Relaxed structures from a DFT study of SiCl2 adsorbed on Ir(111), with a quarter layer of O in fcc hollows (2×2)

They can include metastable forms and reference structures, such as a clean host or a free molecule. Learned potentials proposed many of the starting structures, and made any amorphous part.

A slab (Cl2Ir64O4Si), relaxed in r2SCAN+rVV10 with the first 32 atoms held:
71
Lattice="10.8437 0 0 -5.4218 9.3909 0 0 0 29" pbc="T T F"
Ir 0 1.565 5
Ir 2.711 1.565 5
Ir 5.422 1.565 5
Ir 8.133 1.565 5
Ir -1.355 3.913 5
Ir 1.355 3.913 5
Ir 4.066 3.913 5
Ir 6.777 3.913 5
Ir -2.711 6.261 5
Ir 0 6.261 5
Ir 2.711 6.261 5
Ir 5.422 6.261 5
Ir -4.066 8.608 5
Ir -1.355 8.608 5
Ir 1.355 8.608 5
Ir 4.066 8.608 5
Ir 1.355 0.783 7.213
Ir 4.066 0.783 7.213
Ir 6.777 0.783 7.213
Ir 9.488 0.783 7.213
Ir 0 3.13 7.213
Ir 2.711 3.13 7.213
Ir 5.422 3.13 7.213
Ir 8.133 3.13 7.213
Ir -1.355 5.478 7.213
Ir 1.355 5.478 7.213
Ir 4.066 5.478 7.213
Ir 6.777 5.478 7.213
Ir -2.711 7.826 7.213
Ir 0 7.826 7.213
Ir 2.711 7.826 7.213
Ir 5.422 7.826 7.213
Ir 0.012 0.002 9.373
Ir 4.069 2.347 9.383
Ir 6.784 2.342 9.397
Ir -1.35 2.359 9.406
Ir 1.354 2.353 9.426
Ir -2.699 4.691 9.393
Ir -0.003 4.69 9.432
Ir 2.704 4.681 9.396
Ir 5.426 4.69 9.377
Ir -4.055 7.041 9.379
Ir -1.367 7.043 9.396
Ir 1.353 7.039 9.383
Ir 4.075 7.046 9.401
Ir -2.706 9.389 9.384
Ir 0.007 9.382 9.383
Ir 2.71 9.384 9.384
Ir 2.747 6.288 11.539
Ir 0.043 1.55 11.613
Ir 2.68 1.57 11.629
Ir 5.47 1.585 11.631
Ir 8.071 1.575 11.629
Ir 6.758 3.837 11.625
Ir -1.367 3.904 11.624
Ir 1.406 3.887 11.601
Ir 4.061 3.927 11.551
Ir -2.684 6.315 11.613
Ir 0.005 6.278 11.64
Ir 5.376 6.296 11.63
Ir -4.063 8.607 11.562
Ir -1.35 8.551 11.631
Ir 1.359 8.566 11.561
Ir 4.083 8.568 11.632
O 6.771 5.459 12.838
O 4.085 0.78 12.861
O 9.473 0.787 12.869
O 1.493 4.194 13.63
Si 0.335 5.316 13.728
Cl -1.426 4.06 14.079
Cl 0.481 6.447 15.411

A slab (Cl2Ir64O4Si), relaxed in rev-vdW-DF2 with the first 32 atoms held:
71
Lattice="10.9141 0 0 -5.4571 9.4519 0 0 0 29.1885" pbc="T T F"
Ir 0 1.575 5.033
Ir 2.729 1.575 5.033
Ir 5.457 1.575 5.033
Ir 8.186 1.575 5.033
Ir -1.364 3.938 5.033
Ir 1.364 3.938 5.033
Ir 4.092 3.938 5.033
Ir 6.821 3.938 5.033
Ir -2.729 6.302 5.033
Ir 0 6.302 5.033
Ir 2.729 6.302 5.033
Ir 5.457 6.302 5.033
Ir -4.092 8.664 5.033
Ir -1.364 8.664 5.033
Ir 1.364 8.664 5.033
Ir 4.092 8.664 5.033
Ir 1.364 0.788 7.26
Ir 4.092 0.788 7.26
Ir 6.821 0.788 7.26
Ir 9.55 0.788 7.26
Ir 0 3.15 7.26
Ir 2.729 3.15 7.26
Ir 5.457 3.15 7.26
Ir 8.186 3.15 7.26
Ir -1.364 5.514 7.26
Ir 1.364 5.514 7.26
Ir 4.092 5.514 7.26
Ir 6.821 5.514 7.26
Ir -2.729 7.877 7.26
Ir 0 7.877 7.26
Ir 2.729 7.877 7.26
Ir 5.457 7.877 7.26
Ir 0.01 0.003 9.436
Ir 2.733 -0.001 9.446
Ir 4.095 2.362 9.444
Ir 5.461 4.722 9.438
Ir -4.083 7.087 9.441
Ir 1.361 7.084 9.445
Ir 0.006 9.444 9.444
Ir 2.728 9.446 9.445
Ir -1.36 2.375 9.466
Ir 1.363 2.369 9.492
Ir 6.827 2.358 9.463
Ir -2.716 4.722 9.454
Ir -0.003 4.721 9.492
Ir 2.719 4.712 9.458
Ir -1.376 7.089 9.463
Ir 4.103 7.093 9.464
Ir 4.089 3.953 11.625
Ir 2.763 6.328 11.616
Ir 1.368 8.624 11.635
Ir -4.09 8.663 11.637
Ir 0.04 1.56 11.685
Ir 2.704 1.577 11.702
Ir 5.502 1.595 11.704
Ir 8.128 1.585 11.701
Ir -1.375 3.931 11.697
Ir 1.416 3.913 11.679
Ir 6.801 3.87 11.696
Ir 0.006 6.32 11.712
Ir 5.417 6.333 11.702
Ir -2.708 6.354 11.685
Ir -1.36 8.613 11.702
Ir 4.108 8.626 11.705
O 6.815 5.495 12.933
O 4.114 0.786 12.953
O 9.535 0.792 12.958
O 1.498 4.225 13.716
Si 0.336 5.364 13.818
Cl -1.437 4.091 14.165
Cl 0.482 6.488 15.522

A slab (Cl2Ir64O4Si), relaxed in vdW-DF2 with the first 32 atoms held:
71
Lattice="11.2731 0 0 -5.6365 9.7628 0 0 0 30.1484" pbc="T T F"
Ir 0 1.627 5.198
Ir 2.818 1.627 5.198
Ir 5.637 1.627 5.198
Ir 8.455 1.627 5.198
Ir -1.409 4.068 5.198
Ir 1.409 4.068 5.198
Ir 4.227 4.068 5.198
Ir 7.045 4.068 5.198
Ir -2.818 6.509 5.198
Ir 0 6.509 5.198
Ir 2.818 6.509 5.198
Ir 5.637 6.509 5.198
Ir -4.227 8.949 5.198
Ir -1.409 8.949 5.198
Ir 1.409 8.949 5.198
Ir 4.227 8.949 5.198
Ir 1.409 0.814 7.499
Ir 4.227 0.814 7.499
Ir 7.045 0.814 7.499
Ir 9.864 0.814 7.499
Ir 0 3.254 7.499
Ir 2.818 3.254 7.499
Ir 5.637 3.254 7.499
Ir 8.455 3.254 7.499
Ir -1.409 5.695 7.499
Ir 1.409 5.695 7.499
Ir 4.227 5.695 7.499
Ir 7.045 5.695 7.499
Ir -2.818 8.136 7.499
Ir 0 8.136 7.499
Ir 2.818 8.136 7.499
Ir 5.637 8.136 7.499
Ir 0.015 0.007 9.738
Ir 2.822 0.003 9.75
Ir 4.229 2.438 9.745
Ir 5.642 4.878 9.74
Ir -4.214 7.32 9.747
Ir 1.397 7.317 9.744
Ir 0.006 9.754 9.742
Ir 2.818 9.758 9.746
Ir 7.048 2.435 9.769
Ir -1.406 2.453 9.773
Ir 1.405 2.454 9.802
Ir -2.806 4.878 9.754
Ir -0.009 4.88 9.793
Ir 2.807 4.864 9.756
Ir -1.423 7.326 9.762
Ir 4.239 7.332 9.767
Ir 4.223 4.087 11.993
Ir 2.854 6.54 11.984
Ir -4.221 8.943 12.009
Ir 1.411 8.894 12.009
Ir 0.092 1.637 12.092
Ir 2.741 1.657 12.111
Ir 5.712 1.657 12.11
Ir 8.345 1.653 12.111
Ir 7.021 3.932 12.103
Ir 1.469 4.041 12.065
Ir -1.425 4.056 12.06
Ir 0.003 6.521 12.145
Ir -2.735 6.592 12.086
Ir 5.528 6.576 12.108
Ir -1.388 8.837 12.118
Ir 4.234 8.862 12.113
O 7.041 5.675 13.208
O 4.239 0.808 13.276
O 9.845 0.826 13.274
O 1.518 4.416 14.155
Si 0.357 5.557 14.296
Cl -1.459 4.308 14.696
Cl 0.569 6.723 15.996
